Relaxed crystal structures

Ti2C (Fd-3m), no spin, relaxed in r2SCAN:
{"group": "Fd-3m", "origin": 2, "cell": {"a": 8.621}, "sites": [["Ti", "32e", 0.2437, 0.2437, 0.2437], ["C", "16c", 0, 0, 0]]}
